Relaxed surfaces of CsW3Te3 (P63/m)

Miller indices refer to the conventional cell with roughly a = 10.1 Å, c = 4.6 Å. A slab's termination, or an adsorbate's site, needn't be the most stable one. Unless it was free, the lattice is the bulk crystal's, which may come from another functional.

A (10-11) slab (6 Cs, 18 Te and 18 W atoms), relaxed in r2SCAN+rVV10:
42
Lattice="10.2069 0 0 5.1035 9.943 0 0 0 28.9075" pbc="T T F"
Te 12.154 4.68 8.129
W 9.673 3.699 8.857
Te 7.053 2.839 9.089
W 1.406 2.381 9.562
Cs 5.101 6.054 9.792
W 9.345 1.552 10.001
Te 8.983 6.273 10.015
Cs 10.208 9.831 10.554
Te 6.314 9.777 10.692
W 11.173 4.674 10.862
W 8.657 3.782 11.339
Te 3.256 3.186 11.675
W 10.787 2.313 12.13
Te 12.253 6.968 12.226
Te 8.168 1.317 12.666
W 9.634 5.908 12.761
Te 6.93 5.082 13.235
W 11.717 4.473 13.537
W 9.265 3.601 14.002
Cs 5.132 8.347 14.05
Te 8.981 8.451 13.99
Te 1.226 1.972 14.918
Cs 5.075 2.076 14.858
W 11.149 6.822 14.906
W 8.697 5.951 15.371
Te 3.277 5.342 15.673
W 10.78 4.515 16.146
Te 12.245 9.107 16.241
Te 8.161 3.455 16.681
W 9.626 8.111 16.777
Te 6.951 7.238 17.232
W 11.757 6.641 17.568
W 9.241 5.749 18.045
Te 3.893 0.646 18.215
Cs 10.206 0.592 18.353
Te 11.431 4.15 18.892
W 11.069 8.872 18.907
Cs 5.106 4.369 19.116
W 8.801 8.042 19.345
Te 13.36 7.584 19.818
W 10.741 6.724 20.05
Te 8.26 5.743 20.778

A (13-40) slab (10 Cs, 30 Te and 30 W atoms), relaxed in r2SCAN+rVV10:
70
Lattice="4.5528 0 0 0 36.8016 0 0 0 32.2563" pbc="T T F"
Te 1.138 1.694 8.189
Te 3.415 4.93 8.591
W 3.415 2.355 9.791
Cs 3.415 8.557 9.792
W 1.138 3.873 9.999
Te 3.415 36.46 10.745
Te 1.138 11.492 10.78
W 1.138 1.418 11.005
Te 3.415 14.722 11.172
W 3.415 4.452 11.414
Te 1.138 6.219 11.671
Cs 3.415 18.364 12.216
W 3.415 1.996 12.42
W 3.415 12.172 12.426
W 1.138 3.514 12.625
W 1.138 13.694 12.609
Cs 1.138 34.194 12.789
Te 1.138 21.3 13.106
Te 3.415 24.538 13.429
Te 3.415 9.493 13.452
W 1.138 11.262 13.646
Te 1.138 0.928 13.847
W 3.415 14.302 14.012
Te 1.138 16.078 14.211
Te 3.415 4.192 14.271
Cs 3.415 28.199 14.481
W 3.415 22.01 14.739
W 1.138 23.54 14.888
W 3.415 11.869 15.058
W 1.138 13.386 15.244
Te 1.138 31.2 15.339
Cs 1.138 7.075 15.38
Te 3.415 19.337 15.814
Te 3.415 34.504 15.777
W 1.138 21.118 15.98
W 3.415 24.177 16.277
Te 1.138 25.957 16.443
Te 1.138 10.79 16.479
Cs 3.415 1.418 16.876
Te 3.415 14.094 16.918
W 3.415 31.908 17.012
W 1.138 33.426 17.198
W 3.415 21.754 17.369
W 1.138 23.284 17.517
Cs 1.138 17.095 17.775
Te 1.138 4.301 17.986
Te 3.415 29.216 18.045
W 1.138 30.992 18.245
Te 3.415 7.565 18.41
W 3.415 34.033 18.611
Te 1.138 20.756 18.828
Te 1.138 35.802 18.804
Te 3.415 23.994 19.151
Cs 3.415 11.1 19.467
W 3.415 4.978 19.631
W 3.415 31.6 19.647
W 1.138 6.497 19.837
W 1.138 33.123 19.83
Cs 1.138 26.93 20.04
Te 3.415 2.274 20.586
W 1.138 4.04 20.843
Te 1.138 30.572 21.084
W 3.415 7.074 21.251
Te 1.138 8.834 21.511
Te 3.415 33.802 21.477
W 3.415 4.619 22.257
W 1.138 6.137 22.466
Cs 1.138 36.737 22.465
Te 1.138 3.562 23.665
Te 3.415 6.799 24.068

A (31-40) slab (10 Cs, 30 Te and 30 W atoms), relaxed in r2SCAN+rVV10:
70
Lattice="4.5528 0 0 0 36.8016 0 0 0 32.7237" pbc="T T F"
Te 1.138 34.277 8.195
Te 3.415 31.242 9.41
W 3.415 34.056 9.914
Cs 1.138 28.23 10.04
Te 3.415 0.088 10.148
W 1.138 32.64 10.504
Te 1.138 24.473 10.831
W 1.138 35.271 10.848
Te 3.415 21.452 12.035
W 3.415 32.44 12.019
W 3.415 35.072 12.363
Cs 1.138 18.446 12.476
W 3.415 24.255 12.586
Te 1.138 30.804 12.727
Te 3.415 27.109 12.87
W 1.138 33.655 12.95
Cs 3.415 2.61 12.996
Te 1.138 14.692 13.112
W 1.138 22.83 13.157
W 1.138 25.449 13.527
Te 1.138 36.479 13.463
Te 3.415 11.632 14.214
Cs 1.138 8.615 14.687
W 3.415 22.604 14.672
Te 3.415 33.428 14.715
W 3.415 14.423 14.858
W 3.415 25.228 15.046
Te 3.415 17.275 15.219
Te 1.138 4.764 15.307
Te 1.138 20.942 15.329
W 1.138 12.979 15.383
W 1.138 23.808 15.62
Cs 3.415 29.733 15.626
W 1.138 15.598 15.837
Te 1.138 26.639 16.133
Te 3.415 1.67 16.591
W 3.415 12.711 16.887
W 3.415 4.501 17.104
Cs 1.138 35.377 17.098
W 3.415 15.33 17.34
Te 3.415 7.367 17.394
Te 3.415 23.545 17.417
Te 1.138 11.033 17.505
W 1.138 3.081 17.677
W 1.138 13.886 17.865
Cs 3.415 19.694 18.036
Te 1.138 31.682 18.009
W 1.138 5.705 18.052
Te 1.138 16.677 18.51
W 3.415 2.86 19.196
Te 3.415 28.632 19.261
W 3.415 5.479 19.566
Te 3.415 13.617 19.611
Cs 1.138 25.699 19.728
W 3.415 31.455 19.774
Te 1.138 1.2 19.854
Te 3.415 34.306 19.997
W 1.138 4.054 20.137
Cs 3.415 9.863 20.248
W 1.138 30.039 20.361
Te 1.138 6.856 20.689
W 1.138 32.671 20.705
Te 3.415 3.836 21.892
W 3.415 29.84 21.876
W 3.415 32.47 22.22
Te 1.138 28.221 22.575
Cs 3.415 0.079 22.684
W 1.138 31.055 22.809
Te 1.138 33.869 23.314
Te 3.415 30.834 24.529

A (12-30) slab (8 Cs, 24 Te and 24 W atoms), relaxed in r2SCAN+rVV10:
56
Lattice="4.5528 0 0 0 27.005 0 0 0 32.6865" pbc="T T F"
Te 1.138 1.018 8.213
Te 3.415 4.207 8.881
W 3.415 1.544 9.864
W 1.138 3.039 10.198
Cs 3.415 7.71 10.373
Te 3.415 25.783 10.591
W 1.138 0.509 10.997
Te 1.138 10.551 11.611
W 3.415 3.498 11.656
Te 1.138 5.237 12.061
Te 3.415 13.736 12.275
Cs 1.138 23.366 12.439
W 3.415 0.967 12.454
W 1.138 2.463 12.785
W 3.415 11.087 13.311
W 1.138 12.59 13.621
Cs 3.415 17.259 13.646
Te 1.138 26.791 13.789
Te 3.415 8.332 14.104
W 1.138 10.078 14.449
Te 3.415 3.001 14.481
Te 1.138 20.17 14.738
W 3.415 13.076 15.07
Te 1.138 14.83 15.417
Te 3.415 23.421 15.452
Cs 1.138 5.767 15.836
W 3.415 10.563 15.907
W 1.138 12.059 16.22
W 3.415 20.732 16.466
W 1.138 22.229 16.779
Cs 3.415 0.02 16.85
Te 1.138 9.371 17.234
Te 3.415 17.962 17.27
W 1.138 19.715 17.616
Te 3.415 12.622 17.948
Te 1.138 2.786 18.206
W 3.415 22.714 18.238
Te 1.138 24.46 18.582
Te 3.415 6 18.897
Cs 1.138 15.533 19.04
W 3.415 20.202 19.066
W 1.138 21.704 19.376
W 3.415 3.324 19.902
W 1.138 4.82 20.232
Cs 3.415 9.426 20.248
Te 1.138 19.056 20.412
Te 3.415 0.55 20.626
W 1.138 2.288 21.031
Te 3.415 22.241 21.075
W 3.415 5.278 21.69
Te 1.138 7.009 22.096
Cs 1.138 25.082 22.313
W 3.415 2.747 22.488
W 1.138 4.243 22.822
Te 1.138 1.579 23.805
Te 3.415 4.769 24.474

A (21-30) slab (8 Cs, 24 Te and 24 W atoms), relaxed in r2SCAN+rVV10:
56
Lattice="4.5528 0 0 0 27.005 0 0 0 33.0049" pbc="T T F"
Te 1.138 25.176 8.222
Te 3.415 22.248 9.672
Te 3.415 0.929 9.961
W 3.415 25.092 9.954
Cs 1.138 19.306 10.534
W 1.138 23.728 10.654
W 1.138 26.377 10.788
Te 1.138 15.616 11.63
W 3.415 23.647 12.179
W 3.415 26.298 12.314
Cs 3.415 3.657 12.597
Te 1.138 22.074 13.016
W 1.138 24.933 13.011
Te 3.415 12.7 13.075
Te 1.138 0.782 13.301
W 3.415 15.541 13.397
Te 3.415 18.409 13.446
Cs 1.138 9.761 13.813
W 1.138 14.168 14.082
W 1.138 16.809 14.238
Te 1.138 5.987 14.736
Te 3.415 24.849 14.788
W 3.415 14.067 15.61
W 3.415 16.713 15.769
Cs 3.415 21.246 15.992
Te 3.415 3.012 16.265
Te 1.138 12.466 16.405
W 3.415 5.873 16.548
W 1.138 15.345 16.457
Te 3.415 8.752 16.6
Te 1.138 18.206 16.74
Cs 1.138 26.977 17.013
W 1.138 4.505 17.236
W 1.138 7.151 17.395
Te 1.138 23.375 18.217
Te 3.415 15.231 18.269
W 3.415 4.41 18.767
W 3.415 7.05 18.923
Cs 3.415 11.457 19.192
Te 1.138 2.809 19.559
W 1.138 5.677 19.608
Te 3.415 20.437 19.704
Te 1.138 8.518 19.93
W 3.415 23.29 19.994
Te 3.415 26.149 19.989
Cs 1.138 17.561 20.408
W 1.138 21.925 20.691
W 1.138 24.576 20.826
Te 3.415 5.602 21.375
W 3.415 21.846 22.217
W 3.415 24.495 22.351
Cs 3.415 1.912 22.471
Te 1.138 20.289 23.044
W 1.138 23.131 23.051
Te 1.138 25.975 23.333
Te 3.415 23.047 24.782

A (20-21) slab (8 Cs, 24 Te and 24 W atoms), relaxed in r2SCAN+rVV10:
56
Lattice="10.2069 0 0 5.1035 12.6904 0 0 0 31.2538" pbc="T T F"
Te 12.144 8.932 8.213
W 9.671 8.233 9.222
Cs 5.092 10.622 9.411
Te 8.983 11.048 9.529
Te 7.061 7.453 9.703
W 11.618 7.203 10.301
W 11.168 9.778 10.813
W 9.351 6.544 10.981
Te 12.219 12.397 11.382
W 8.655 9.07 11.55
Cs 5.101 5.179 12.038
Te 13.464 8.63 12.063
Te 11.437 5.149 12.181
W 9.622 11.544 12.241
Te 3.856 1.631 12.62
Cs 10.216 1.553 12.679
W 10.792 7.934 12.757
Te 6.917 10.896 12.958
W 11.716 10.436 13.42
Te 8.175 7.154 13.59
W 6.038 0.39 13.974
W 9.27 9.743 14.144
Te 7.126 3.004 14.511
W 8.687 12.389 14.705
Te 13.484 11.938 15.164
W 4.522 2.164 15.371
Cs 5.079 8.564 15.415
Te 11.449 8.491 15.52
Te 3.862 4.952 15.734
Cs 10.231 4.879 15.839
W 10.788 11.279 15.883
Te 1.827 1.505 16.09
W 6.624 1.054 16.549
Te 8.185 10.439 16.743
W 6.04 3.7 17.11
W 4.169 0.363 17.28
Te 7.135 6.289 17.664
W 3.594 3.007 17.834
Te 8.394 2.547 18.296
W 4.519 5.509 18.496
Te 11.455 11.812 18.634
Cs 5.095 11.89 18.575
W 5.689 1.899 19.012
Te 3.874 8.294 19.073
Te 12.054 4.813 19.19
Cs 10.21 8.264 19.216
W 6.656 4.373 19.704
Te 3.092 1.046 19.872
W 5.96 6.899 20.273
W 4.143 3.665 20.441
W 3.693 6.24 20.953
Te 8.249 5.99 21.551
Te 6.328 2.395 21.724
Cs 10.218 2.821 21.843
W 5.64 5.21 22.032
Te 3.167 4.511 23.041

A (30-31) slab (10 Cs, 30 Te and 30 W atoms), relaxed in r2SCAN+rVV10:
70
Lattice="10.2069 0 0 5.1035 16.2692 0 0 0 31.9278" pbc="T T F"
Te 12.13 13.639 8.241
Cs 5.085 15.502 9.104
Te 8.967 15.968 9.139
W 9.662 13.144 9.371
Te 7.055 12.461 9.997
W 11.614 12.341 10.624
W 11.157 14.962 10.633
Te 7.106 1.375 10.69
W 9.346 11.82 11.422
W 8.648 14.404 11.496
Te 3.862 3.518 11.557
W 4.506 0.708 11.706
Cs 10.21 3.387 11.676
Te 13.459 14.081 12.082
Te 1.802 0.193 12.535
Cs 5.096 10.704 12.746
Te 11.437 10.684 12.864
W 10.789 13.523 12.893
W 6.031 2.535 13.106
Te 7.094 5.218 13.133
W 11.71 16.111 13.067
Te 8.176 12.917 13.871
W 9.267 15.566 13.916
W 3.576 1.992 13.96
Te 3.844 7.332 13.997
Cs 10.21 7.301 14.103
W 4.511 4.539 14.152
Te 8.377 1.642 14.494
Te 1.813 4.033 14.995
W 5.684 1.125 15.324
Cs 5.076 14.641 15.399
W 6.622 3.675 15.509
Te 11.451 14.595 15.501
W 6.035 6.374 15.561
Te 7.122 9.038 15.589
Te 3.085 0.467 16.339
W 4.172 3.132 16.367
W 3.585 5.831 16.419
Te 3.859 11.179 16.426
Cs 10.234 11.134 16.529
W 4.523 8.38 16.604
Te 8.394 5.472 16.933
Te 12.036 7.864 17.434
Cs 10.204 2.205 17.825
W 5.696 4.966 17.776
Te 6.362 2.174 17.931
W 6.63 7.514 17.968
W 6.043 10.208 18.012
Te 7.135 12.857 18.057
Te 3.113 4.287 18.795
W 4.176 6.97 18.822
W 3.6 9.663 18.861
W 4.521 12.252 19.034
Te 14.08 15.091 19.064
Cs 10.214 15.07 19.182
Te 8.405 9.313 19.393
Te 12.058 11.693 19.846
W 5.701 8.798 20.222
Cs 10.204 6.118 20.252
Te 6.345 5.987 20.371
W 6.663 11.37 20.432
W 5.964 13.954 20.506
Te 3.101 8.13 21.238
W 4.153 10.812 21.295
W 13.903 13.433 21.303
Te 8.255 13.314 21.931
W 5.649 12.631 22.557
Te 6.343 9.807 22.788
Cs 10.226 10.272 22.824
Te 13.387 12.136 23.687

A (11-21) slab (8 Cs, 24 Te and 24 W atoms), relaxed in r2SCAN+rVV10:
56
Lattice="11.1763 0 0 -2.8062 10.8182 0 0 0 32.6384" pbc="T T F"
Te 5.859 6.83 8.229
W 3.67 6.519 9.883
W 5.453 4.861 10.106
Cs 8.65 1.647 10.261
Te 3.939 9.282 10.761
Te 1.196 6.305 11.115
W 5.941 7.299 11.063
Te 8.057 5.43 11.286
W 3.386 4.623 11.421
Te 5.213 2.539 11.649
Te 7.838 9.407 11.592
Cs 0.401 9.956 11.896
W 3.661 7.055 12.513
W 5.627 5.215 12.766
W 5.466 9.029 13.154
W 7.388 7.225 13.4
Cs -0.497 4.191 13.773
Te 8.603 0.934 14.098
Te 3.265 4.91 14.335
W 7.8 9.744 14.463
Te -1.241 7.844 14.644
Te 3.022 8.897 14.644
W 5.167 6.989 14.808
Te 1.353 1.009 14.942
Te 7.191 4.986 15.18
Cs 5.103 1.75 15.401
W 5.571 9.511 15.877
W 7.492 7.702 16.126
W 10.151 0.657 16.512
W -1.91 9.666 16.761
Cs 1.364 6.608 17.238
Te -0.724 3.372 17.459
Te 5.114 7.349 17.697
W 1.3 1.369 17.83
Te 7.708 0.515 17.995
Te 0.638 10.28 17.994
W 7.037 9.433 18.175
Te 3.202 3.448 18.303
Te 9.041 7.424 18.541
Cs 6.964 4.168 18.865
W 10.255 1.133 19.239
W -1.806 10.148 19.484
W 0.84 3.144 19.872
W 2.806 1.304 20.125
Cs 3.26 9.22 20.742
Te 1.254 5.82 20.99
Te 6.999 9.77 21.047
W 3.081 3.735 21.217
Te 9.586 2.928 21.352
Te 5.271 2.053 21.523
W 0.526 1.059 21.576
Te -0.278 9.895 21.877
Cs 8.993 6.712 22.378
W 1.014 3.498 22.532
W 2.796 1.839 22.756
Te 0.608 1.528 24.409
